Relaxed structures: Pnma Mg2SiO4(101) on Pm-3m BaSnO3(100)

1 cell of Mg2SiO4(101) on 4 of BaSnO3(100), with [010] along [011]; the film is strained by +4.4% and −1.8% in the plane and −0.5% along its normal. The learned potential PET-MAD placed the film on the substrate, for up to three pairs of terminations. DFT then relaxed up to 6 Å on each side of the interface, with the rest of the substrate held and the rest of the film rigid, and the same atoms of each slab alone.

The interface (20 Ba, 40 Mg, 140 O, 20 Si and 20 Sn atoms), relaxed in r2SCAN+rVV10:
240
Lattice="4.1233 4.1233 0 -8.2465 8.2465 0 0 0 53.76" pbc="T T F"
O 2.059 2.06 6.513
O -2.065 6.183 6.513
O 2.059 6.183 6.513
O -2.065 10.307 6.513
Ba -4.122 4.122 6.637
Ba 0.001 4.122 6.637
Ba -8.245 8.245 6.637
Ba -4.122 8.245 6.637
O 0 2.06 8.573
Sn 2.06 2.059 8.552
O -2.061 4.122 8.573
O 2.062 4.122 8.573
O -4.123 6.183 8.573
Sn -2.063 6.183 8.552
O 0 6.183 8.573
Sn 2.061 6.183 8.552
O -6.184 8.245 8.573
O -2.061 8.245 8.573
O -4.123 10.306 8.573
Sn -2.063 10.306 8.552
O -2.063 2.062 10.623
O 2.061 2.062 10.623
O -6.186 6.185 10.623
O -2.063 6.185 10.623
Ba -0.003 4.12 10.651
Ba 4.121 4.12 10.651
Ba -4.126 8.244 10.651
Ba -0.002 8.244 10.651
Sn -2.062 2.062 12.686
O 0 2.062 12.686
Sn 2.062 2.062 12.686
O -2.062 4.123 12.686
O 2.062 4.123 12.686
Sn -6.185 6.185 12.686
O -4.123 6.185 12.686
Sn -2.062 6.185 12.686
O 0 6.185 12.686
O -6.185 8.246 12.686
O -2.062 8.246 12.686
O -4.123 10.308 12.686
Ba 0 0 14.747
O -2.062 2.062 14.747
O 2.062 2.062 14.747
Ba -4.123 4.123 14.747
Ba 0 4.123 14.747
O -6.185 6.185 14.747
O -2.062 6.185 14.747
Ba -4.123 8.246 14.747
Sn -2.062 2.062 16.809
O 0 2.062 16.809
Sn 2.062 2.062 16.809
O -2.062 4.123 16.809
O 2.062 4.123 16.809
Sn -6.185 6.185 16.809
O -4.123 6.185 16.809
Sn -2.062 6.185 16.809
O 0 6.185 16.809
O -6.185 8.246 16.809
O -2.062 8.246 16.809
O -4.123 10.308 16.809
Ba 0 0 18.871
O -2.062 2.062 18.871
O 2.062 2.062 18.871
Ba -4.123 4.123 18.871
Ba 0 4.123 18.871
O -6.185 6.185 18.871
O -2.062 6.185 18.871
Ba -4.123 8.246 18.871
O 0.027 6.22 20.85
O -4.119 10.357 20.827
Sn -2.054 2.082 20.94
O -2.022 4.108 20.868
Sn -2.056 6.173 20.926
O -6.126 8.229 20.921
O -2.117 8.256 20.917
Sn -2.083 10.294 20.909
O 0.022 2.06 20.998
O 2.053 4.136 21.009
O -4.166 6.141 20.976
Sn -6.16 10.31 20.965
Ba -8.186 8.271 22.832
O -2.004 6.146 22.912
Ba -0.079 4.359 23.023
Ba -4.054 8.123 22.961
Ba -0.014 8.229 22.951
O -5.917 10.124 23.029
O 1.914 6.307 23.062
O -2.326 10.243 23.055
O 0.108 2.363 24.572
O -4.297 6.108 24.691
O 2.624 4.057 24.849
Sn -1.779 1.985 25.081
Sn 2.019 2.083 25.075
Sn -2.146 10.288 25.067
O -1.714 7.88 25.185
O -6.66 8.239 25.291
O -2.377 4.178 25.464
O -4.207 10.035 25.56
O 0.505 5.817 25.754
Sn -2.605 6.189 25.803
Mg -0.058 7.611 26.367
Mg -4.239 12.085 26.383
O -0.774 1.531 26.901
O -3.95 7.188 27.049
O -2.044 9.883 27.02
O 1.68 3.126 27.15
Mg 0.353 4.771 27.477
O -1.306 6.438 27.636
Mg -3.826 9.102 27.618
O -3.84 4.756 27.803
Si -4.806 6.06 27.862
O -4.167 11.206 28.195
O -5.746 9.186 28.347
Si -1.081 2.068 28.373
Si 2.498 2.55 28.466
O -0.838 3.66 28.65
O 1.461 5.941 28.735
Si -1.761 6.967 29.133
O -2.863 8.206 29.207
O -5.302 6.486 29.327
Mg -6.977 8.05 29.433
Mg -2.864 3.946 29.451
O -0.255 1.325 29.592
O 1.987 3.16 29.901
O -2.447 5.824 30.089
O -0.584 7.568 30.113
Mg 0.06 3.076 30.597
Mg 2.107 5.119 30.595
Mg -4.031 7.271 30.636
Mg -1.911 9.246 30.634
O -5.676 8.601 31.121
O -3.377 10.895 31.082
O -1.929 3.014 31.196
O 0.349 4.853 31.587
Mg -1.132 6.335 31.783
Mg -5.268 10.481 31.76
O -5.159 6.254 32.047
Si -6.337 7.424 32.038
O -2.715 7.95 32.012
O 0.878 2.515 32.497
O 2.706 4.33 32.497
Si -2.434 3.516 32.65
Si 1.118 4.098 32.85
O -2.194 5.1 33.005
O 0.1 7.409 33.003
O -6.825 7.905 33.501
Si -3.228 8.438 33.463
O -4.406 9.608 33.453
Mg -0.189 1.278 33.7
Mg -4.302 5.393 33.725
O -1.677 2.764 33.923
O 0.608 4.6 34.301
O -3.905 7.289 34.418
O -2.069 9.103 34.417
Mg -1.401 4.55 34.885
Mg 0.66 6.613 34.885
Mg -5.526 8.674 34.885
Mg -3.462 10.735 34.886
O 1.103 1.81 35.352
O 3.391 4.12 35.355
O -3.408 4.501 35.47
O -1.125 6.335 35.848
Mg 1.5 3.709 36.044
Mg -2.615 7.823 36.072
Si 0.426 0.661 36.308
O -6.643 7.738 36.318
O -4.223 9.44 36.27
O -0.606 3.999 36.768
O 1.222 5.814 36.768
Si -3.919 5.001 36.92
Si -0.366 5.582 37.12
O -3.678 6.584 37.275
O -1.384 8.894 37.273
O 2.356 2.846 37.723
Si -4.712 9.923 37.733
O -0.063 1.143 37.771
Mg -1.674 2.762 37.97
Mg -5.787 6.877 37.996
O -3.161 4.248 38.193
O -0.877 6.084 38.571
O -5.389 8.774 38.688
O -3.554 10.587 38.687
Mg 1.237 1.912 39.155
Mg 3.3 3.973 39.156
Mg -2.885 6.034 39.155
Mg -0.825 8.097 39.155
O -0.381 3.294 39.623
O 1.906 5.604 39.625
O -4.892 5.985 39.74
O -2.609 7.819 40.119
Mg 0.015 5.193 40.315
Mg -4.099 9.308 40.343
O 2.539 2.678 40.541
O 0.119 0.976 40.588
Si -1.059 2.146 40.579
O -2.09 5.484 41.038
O -0.262 7.298 41.038
Si -5.403 6.485 41.191
Si -1.851 7.067 41.391
O -5.163 8.068 41.545
O -2.869 10.378 41.543
O -1.547 2.628 42.041
Si 2.05 3.16 42.004
O 0.871 4.33 41.994
Mg -3.158 4.246 42.241
Mg -7.257 8.349 42.285
O -4.64 5.716 42.441
O -2.387 7.588 42.805
O 3.217 3.824 42.946
O 1.403 2 42.971
Mg -4.33 7.489 43.426
Mg -2.301 9.533 43.394
Mg -0.235 3.462 43.467
Mg 1.84 5.439 43.457
O -1.956 4.774 43.827
O 0.405 6.979 43.876
O -6.324 7.372 44.048
O -4.045 9.24 44.477
Mg -5.568 10.793 44.628
Si -2.628 3.641 44.793
Mg -1.383 6.498 44.751
O -1.363 2.549 44.871
O 1.171 4.138 44.91
O -1.634 8.698 45.214
O -3.396 6.882 45.275
Si -6.824 7.788 45.539
Si -3.178 8.463 45.672
O -4.294 11.819 45.801
O -6.585 9.428 45.856
O -3.206 4.138 46.222
Mg -4.549 5.664 46.223
Mg -0.382 1.442 46.254
O -0.732 5.372 46.364
Si 0.708 4.611 46.461
O -5.862 7.147 46.708
O 1.909 5.529 47.136
O 0.24 3.198 47.249
O -3.519 8.864 47.17
Mg -1.686 3.533 47.256
Mg -5.359 8.971 47.293

The strained slab of Pnma Mg2SiO4(101) alone (40 Mg, 80 O and 20 Si atoms), relaxed in r2SCAN+rVV10:
140
Lattice="4.1233 4.1233 0 -8.2465 8.2465 0 0 0 33.6" pbc="T T F"
Mg 3.742 4.109 6.524
O -0.489 1.826 6.643
Mg -1.686 7.808 6.624
O -2.038 9.728 6.566
O -3.838 7.265 6.673
O 1.917 3.608 7.102
Si -4.751 6.068 7.359
O -3.995 4.622 7.461
Mg 0.427 4.918 7.6
O -1.099 6.256 7.612
Mg -3.802 9.085 7.568
O -5.79 9.296 8.011
O -4.053 11.129 7.962
Si -0.892 2.164 8.145
Si 2.551 2.642 8.274
O 1.649 6.068 8.54
O -0.661 3.709 8.605
O -5.217 6.522 8.912
O -2.675 8.102 8.938
Si -1.597 6.822 9.048
Mg -2.863 3.95 9.086
Mg -6.815 8.025 9.196
O -0.119 1.3 9.341
O 2.129 3.147 9.76
O -2.401 5.744 9.956
O -0.465 7.497 10.007
Mg 0.168 3.049 10.431
Mg 2.253 5.137 10.392
Mg -3.925 7.196 10.369
Mg -1.764 9.232 10.355
O -3.236 10.866 10.844
O -5.542 8.566 10.872
O -1.782 2.961 11.008
O 0.48 4.837 11.378
Mg -5.136 10.461 11.546
Mg -1.002 6.308 11.64
O -5.027 6.227 11.827
Si -6.205 7.397 11.818
O -2.612 7.941 11.772
O 1.01 2.488 12.277
O 2.838 4.303 12.277
Si -2.303 3.49 12.43
Si 1.25 4.071 12.63
O -2.062 5.073 12.784
O 0.232 7.383 12.782
Si -3.096 8.412 13.242
O -4.274 9.582 13.232
O -6.693 7.879 13.28
Mg -0.057 1.251 13.48
Mg -4.17 5.366 13.505
O -1.545 2.737 13.702
O 0.739 4.573 14.08
O -3.773 7.263 14.198
O -1.938 9.076 14.197
Mg -1.269 4.524 14.665
Mg 0.792 6.586 14.664
Mg -5.394 8.648 14.665
Mg -3.331 10.708 14.665
O 1.235 1.783 15.132
O 3.522 4.093 15.134
O -3.276 4.474 15.25
O -0.993 6.309 15.628
Mg 1.631 3.682 15.824
Mg -2.483 7.797 15.852
Si 0.557 0.635 16.088
O -6.511 7.712 16.098
O -4.092 9.413 16.05
O -0.474 3.973 16.547
O 1.354 5.788 16.547
Si -3.787 4.974 16.7
Si -0.235 5.556 16.9
O -3.547 6.558 17.055
O -1.253 8.867 17.053
O 2.488 2.82 17.503
Si -4.58 9.896 17.513
O 0.069 1.117 17.55
Mg -1.542 2.736 17.75
Mg -5.655 6.851 17.775
O -3.029 4.222 17.973
O -0.745 6.058 18.351
O -5.257 8.747 18.468
O -3.422 10.56 18.467
Mg 1.369 1.886 18.935
Mg 3.432 3.946 18.936
Mg -2.754 6.008 18.935
Mg -0.693 8.071 18.935
O -0.249 3.267 19.403
O 2.038 5.578 19.405
O -4.76 5.958 19.52
O -2.478 7.793 19.898
Mg 0.147 5.167 20.095
Mg -3.967 9.281 20.122
O -5.576 10.898 20.32
O 0.251 0.949 20.368
Si -0.927 2.119 20.358
O -1.959 5.457 20.818
O -0.13 7.272 20.818
Si -5.271 6.459 20.971
Si -1.719 7.04 21.17
O -5.031 8.042 21.325
O -2.737 10.351 21.323
O -1.416 2.601 21.821
Si 2.182 3.134 21.783
O 1.003 4.304 21.773
Mg -3.026 4.22 22.02
Mg -7.125 8.323 22.065
O -4.508 5.689 22.221
O -2.256 7.561 22.585
O 3.349 3.798 22.726
O 1.535 1.973 22.75
Mg -0.104 3.436 23.247
Mg 1.972 5.412 23.236
Mg -4.198 7.463 23.205
Mg -2.169 9.506 23.174
O -1.824 4.747 23.606
O 0.537 6.952 23.656
O -6.192 7.345 23.828
O -3.913 9.214 24.256
Mg -5.437 10.766 24.408
Mg -1.251 6.471 24.531
Si -2.496 3.615 24.573
O -1.231 2.522 24.651
O 1.303 4.111 24.689
O -1.502 8.671 24.994
O -3.265 6.855 25.055
Si -6.692 7.761 25.319
Si -3.047 8.437 25.452
O -6.453 9.402 25.636
O -4.162 11.792 25.581
Mg -0.251 1.416 26.033
O -3.074 4.111 26.002
Mg -4.418 5.637 26.002
O -0.6 5.345 26.144
Si 0.84 4.585 26.241
O -5.73 7.121 26.488
O 2.041 5.503 26.916
O 0.371 3.172 27.029
Mg -1.554 3.506 27.036
O -3.387 8.837 26.95
Mg -5.228 8.945 27.072

The interface (20 Ba, 40 Mg, 140 O, 20 Si and 20 Sn atoms), relaxed in r2SCAN+rVV10:
240
Lattice="4.1233 4.1233 0 -8.2465 8.2465 0 0 0 56" pbc="T T F"
O -0.001 2.059 7.57
Sn 2.06 2.06 7.589
O -2.059 4.122 7.57
O 2.064 4.122 7.57
O -4.124 6.182 7.57
Sn -2.063 6.184 7.589
O -0.001 6.182 7.57
Sn 2.06 6.184 7.589
O -6.182 8.245 7.57
O -2.059 8.245 7.57
O -4.124 10.306 7.57
Sn -2.063 10.307 7.589
O 2.062 2.061 9.615
Ba -0.002 4.12 9.562
O -2.062 6.184 9.615
O 2.062 6.184 9.615
Ba -4.125 8.243 9.562
Ba -0.002 8.243 9.562
O -2.062 10.307 9.615
Ba -4.125 12.366 9.562
O 0.001 2.061 11.671
O -2.059 4.122 11.672
O 2.064 4.122 11.672
O -4.122 6.184 11.671
Sn -2.061 6.183 11.677
O 0.001 6.184 11.671
Sn 2.062 6.183 11.677
O -6.183 8.245 11.672
O -2.059 8.245 11.672
Sn -6.184 10.306 11.677
O -4.123 10.308 11.671
Sn -2.061 10.306 11.677
Ba 0 0 13.732
O -2.062 2.062 13.732
O 2.062 2.062 13.732
Ba -4.123 4.123 13.732
Ba 0 4.123 13.732
O -6.185 6.185 13.732
O -2.062 6.185 13.732
Ba -4.123 8.246 13.732
Sn -2.062 2.062 15.793
O 0 2.062 15.793
Sn 2.062 2.062 15.793
O -2.062 4.123 15.793
O 2.062 4.123 15.793
Sn -6.185 6.185 15.793
O -4.123 6.185 15.793
Sn -2.062 6.185 15.793
O 0 6.185 15.793
O -6.185 8.246 15.793
O -2.062 8.246 15.793
O -4.123 10.308 15.793
Ba 0 0 17.855
O -2.062 2.062 17.855
O 2.062 2.062 17.855
Ba -4.123 4.123 17.855
Ba 0 4.123 17.855
O -6.185 6.185 17.855
O -2.062 6.185 17.855
Ba -4.123 8.246 17.855
Sn -2.062 2.062 19.917
O 0 2.062 19.917
Sn 2.062 2.062 19.917
O -2.062 4.123 19.917
O 2.062 4.123 19.917
Sn -6.185 6.185 19.917
O -4.123 6.185 19.917
Sn -2.062 6.185 19.917
O 0 6.185 19.917
O -6.185 8.246 19.917
O -2.062 8.246 19.917
O -4.123 10.308 19.917
Ba 0.022 4.12 21.941
O 2.088 2.101 21.974
O 2.082 6.096 21.963
O -2.119 6.305 21.964
Ba -4.115 8.255 21.952
Ba -0.03 8.267 21.959
O -2.059 10.246 22.014
Ba -4.12 12.352 21.981
O -2.044 4.145 23.756
O -0.017 6.224 23.937
O -6.108 8.236 23.893
O 0.011 2.001 24.022
Sn -2.066 2.108 24.008
Sn -2.063 6.149 24.006
Sn -6.198 10.258 24.028
O 2.036 4.099 24.115
Sn -6.189 6.233 24.147
O -4.126 6.157 24.142
O -4.116 10.346 24.11
O -2.09 8.258 24.202
Ba 0.029 4.124 25.929
O -2.073 2.37 25.986
O -1.961 5.915 26.044
Ba -4.073 8.254 25.96
Ba -0.072 8.144 26.06
O -6.128 10.084 26.075
Ba 3.79 4.08 26.163
O -6.182 6.471 26.304
Mg -2.225 5.979 27.904
Mg -6.559 9.675 27.866
O 1.856 4.807 27.999
O -2.422 7.865 28.03
O 0.228 2.765 28.175
O -4.111 5.404 28.439
Mg -5.843 6.552 28.56
Mg -1.686 2.398 28.74
O -7.255 8.176 28.863
Si 1.404 3.628 28.973
O -5.616 10.788 29.069
O -1.875 4.59 29.29
O 0.379 6.947 29.29
Si -2.98 8.114 29.503
Si -3.52 4.401 29.603
O -4.585 7.874 29.694
O -2.696 9.649 29.965
Si -7.825 8.642 30.324
O -0.783 1.552 30.351
O 0.883 4.102 30.437
Mg -0.615 5.673 30.572
Mg -4.829 9.834 30.647
O -2.245 7.197 30.682
O -4.011 4.876 31.09
O -6.698 9.358 31.293
O -4.349 11.653 31.341
Mg -3.964 6.86 31.72
Mg 0.171 2.72 31.753
Mg 2.257 4.768 31.788
Mg -1.882 8.932 31.764
O -1.219 4.375 32.231
O 0.597 6.203 32.243
O -3.895 8.843 32.349
O -5.723 6.585 32.73
Mg -3.101 3.965 32.909
Mg -7.215 8.071 32.951
O -0.577 1.43 33.156
O 1.124 3.856 33.194
Si -0.054 5.026 33.185
O -3.38 6.056 33.644
O -1.085 8.364 33.644
Si -4.398 9.366 33.797
Si -4.969 5.824 33.997
O -5.987 9.135 34.149
O -4.158 10.949 34.151
Si -1.068 1.917 34.61
O -2.247 3.087 34.6
O -0.542 5.508 34.647
Mg -2.153 7.127 34.847
Mg 1.981 2.995 34.872
O -3.64 8.613 35.069
O -5.479 6.325 35.447
O 0.09 2.582 35.564
O 2.378 4.892 35.565
Mg -1.303 4.214 36.032
Mg 0.757 6.277 36.032
Mg -5.427 8.339 36.031
Mg -3.365 10.399 36.032
O -2.696 5.846 36.502
O -0.86 7.659 36.499
O -5.371 10.35 36.617
O -7.212 8.061 36.995
Mg -0.455 1.303 37.219
Mg -4.587 5.434 37.191
O -2.064 2.919 37.417
O -0.36 5.34 37.465
Si -1.538 6.51 37.455
O -4.865 7.54 37.914
O -2.57 9.848 37.915
Si 2.364 2.603 38.067
Si -6.453 7.308 38.267
O 0.775 2.373 38.42
O 2.605 4.186 38.422
Si -2.552 3.402 38.88
O -3.731 4.572 38.87
O -2.027 6.992 38.918
Mg 0.496 4.48 39.142
Mg -3.637 8.611 39.117
O -5.125 10.097 39.34
O -6.964 7.81 39.718
O -1.394 4.066 39.834
O 0.894 6.376 39.835
Mg 1.335 1.577 40.302
Mg 3.398 3.637 40.302
Mg -2.787 5.698 40.303
Mg -0.727 7.761 40.302
O -4.181 7.33 40.772
O -2.345 9.143 40.77
O 1.391 3.588 40.887
O -0.45 1.299 41.266
Mg -1.939 2.787 41.489
Mg -6.071 6.919 41.462
O -3.548 4.404 41.688
O -1.844 6.825 41.735
Si -3.022 7.995 41.725
O -6.349 9.024 42.185
O -4.054 11.333 42.185
Si 0.88 4.088 42.338
Si 0.309 0.546 42.538
O -0.709 3.857 42.69
O 1.12 5.671 42.692
O -5.215 6.056 43.14
Si -4.037 4.886 43.15
O -3.511 8.477 43.188
Mg -0.974 5.952 43.432
Mg -5.122 10.095 43.388
O 1.643 3.318 43.588
O -0.228 1.067 43.952
O -2.87 5.55 44.093
O -0.561 7.849 44.118
Mg -0.141 3.012 44.541
Mg 1.953 5.091 44.572
Mg -4.247 7.165 44.603
Mg -2.199 9.312 44.614
O -5.681 8.705 45.023
O -3.92 10.623 44.973
O -0.041 4.974 45.195
O -1.885 2.72 45.623
Mg -3.409 4.272 45.775
Mg -7.47 8.224 45.898
Si -4.591 9.49 45.94
O -3.326 8.398 46.018
O -4.916 5.863 46.056
O 0.526 2.177 46.361
O 2.887 4.484 46.422
Si -0.541 5.39 46.686
Si -1.019 1.942 46.819
O -2.134 5.298 46.948
O -0.302 7.031 47.003
Mg 1.734 3.266 47.37
Mg -2.346 7.292 47.4
O -5.17 9.987 47.369
O -6.819 7.098 47.511
Si -5.378 6.337 47.608
O 0.422 4.75 47.855
O -1.359 2.343 48.317
O -4.178 7.255 48.283
Mg 0.924 6.574 48.439
O -1.724 9.047 48.396
Mg -3.65 9.382 48.403
